Relaxed crystal structures

MgAl2S4 (I-4), relaxed in HSEsol:
{"group": "I-4", "cell": {"a": 5.502, "c": 10.082}, "sites": [["Mg", "2a", 0, 0, 0], ["Al", "2c", 0, 0.5, 0.25], ["Al", "2b", 0, 0, 0.5], ["S", "8g", 0.2412, 0.2277, 0.6309]]}

LiAlSiS4 (I-4), relaxed in HSEsol:
{"group": "I-4", "cell": {"a": 5.463, "c": 9.459}, "sites": [["Li", "2a", 0, 0, 0], ["Al", "2c", 0, 0.5, 0.25], ["Si", "2b", 0, 0, 0.5], ["S", "8g", 0.2257, 0.2248, 0.6288]]}

LiAlSiS4 (I-4), relaxed in HSEsol:
{"group": "I-4", "cell": {"a": 5.649, "c": 9.104}, "sites": [["Li", "2a", 0, 0, 0], ["Si", "2c", 0, 0.5, 0.25], ["Al", "2b", 0, 0, 0.5], ["S", "8g", 0.2583, 0.2159, 0.6326]]}

NaAlSiS4 (I-4), relaxed in HSEsol:
{"group": "I-4", "cell": {"a": 6.12, "c": 8.656}, "sites": [["Na", "2a", 0, 0, 0], ["Si", "2c", 0, 0.5, 0.25], ["Al", "2b", 0, 0, 0.5], ["S", "8g", 0.2535, 0.1837, 0.6363]]}

KAlSiS4 (I-4), relaxed in HSEsol:
{"group": "I-4", "cell": {"a": 6.497, "c": 8.473}, "sites": [["K", "2a", 0, 0, 0], ["Si", "2c", 0, 0.5, 0.25], ["Al", "2b", 0, 0, 0.5], ["S", "8g", 0.2505, 0.1563, 0.6394]]}

CaAl2S4 (I-4), relaxed in HSEsol:
{"group": "I-4", "cell": {"a": 6.266, "c": 7.975}, "sites": [["Ca", "2a", 0, 0, 0], ["Al", "2c", 0, 0.5, 0.25], ["Al", "2b", 0, 0, 0.5], ["S", "8g", 0.2286, 0.1966, 0.6509]]}

SrAl2S4 (I-4), relaxed in HSEsol:
{"group": "I-4", "cell": {"a": 6.457, "c": 7.92}, "sites": [["Sr", "2a", 0, 0, 0], ["Al", "2c", 0, 0.5, 0.25], ["Al", "2b", 0, 0, 0.5], ["S", "8g", 0.2262, 0.1821, 0.6551]]}

NaAlSiS4 (I222), relaxed in HSEsol:
{"group": "I222", "cell": {"a": 7.624, "b": 7.239, "c": 5.728}, "sites": [["Al", "2a", 0, 0, 0], ["Si", "2c", 0, 0, 0.5], ["Na", "2b", 0.5, 0, 0], ["S", "8k", 0.1513, 0.1635, 0.2661]]}

LiAlSiS4 (I222), relaxed in HSEsol:
{"group": "I222", "cell": {"a": 8.936, "b": 6.12, "c": 5.693}, "sites": [["Al", "2a", 0, 0, 0], ["Si", "2c", 0, 0, 0.5], ["Li", "2b", 0.5, 0, 0], ["S", "8k", 0.126, 0.1995, 0.2675]]}

NaAlSiS4 (I-4), relaxed in HSEsol:
{"group": "I-4", "cell": {"a": 7.578, "c": 5.74}, "sites": [["Al", "2a", 0, 0, 0], ["Si", "2b", 0, 0, 0.5], ["Na", "2c", 0, 0.5, 0.25], ["S", "8g", 0.1536, 0.1544, 0.2662]]}

SrMgSiS4 (I-4), relaxed in HSEsol:
{"group": "I-4", "cell": {"a": 6.514, "c": 7.543}, "sites": [["Sr", "2a", 0, 0, 0], ["Mg", "2c", 0, 0.5, 0.25], ["Si", "2b", 0, 0, 0.5], ["S", "8g", 0.1919, 0.1871, 0.6598]]}

NaGaSiS4 (I-4), relaxed in HSEsol:
{"group": "I-4", "cell": {"a": 6.12, "c": 8.656}, "sites": [["Na", "2a", 0, 0, 0], ["Si", "2c", 0, 0.5, 0.25], ["Ga", "2b", 0, 0, 0.5], ["S", "8g", 0.2527, 0.1863, 0.6395]]}

NaGaSiS4 (I222), relaxed in HSEsol:
{"group": "I222", "cell": {"a": 7.571, "b": 7.25, "c": 5.782}, "sites": [["Ga", "2a", 0, 0, 0], ["Si", "2c", 0, 0, 0.5], ["Na", "2b", 0.5, 0, 0], ["S", "8k", 0.153, 0.1632, 0.2683]]}

NaGaSiS4 (I-4), relaxed in HSEsol:
{"group": "I-4", "cell": {"a": 7.56, "c": 5.798}, "sites": [["Ga", "2a", 0, 0, 0], ["Si", "2b", 0, 0, 0.5], ["Na", "2c", 0, 0.5, 0.25], ["S", "8g", 0.1549, 0.1545, 0.2683]]}
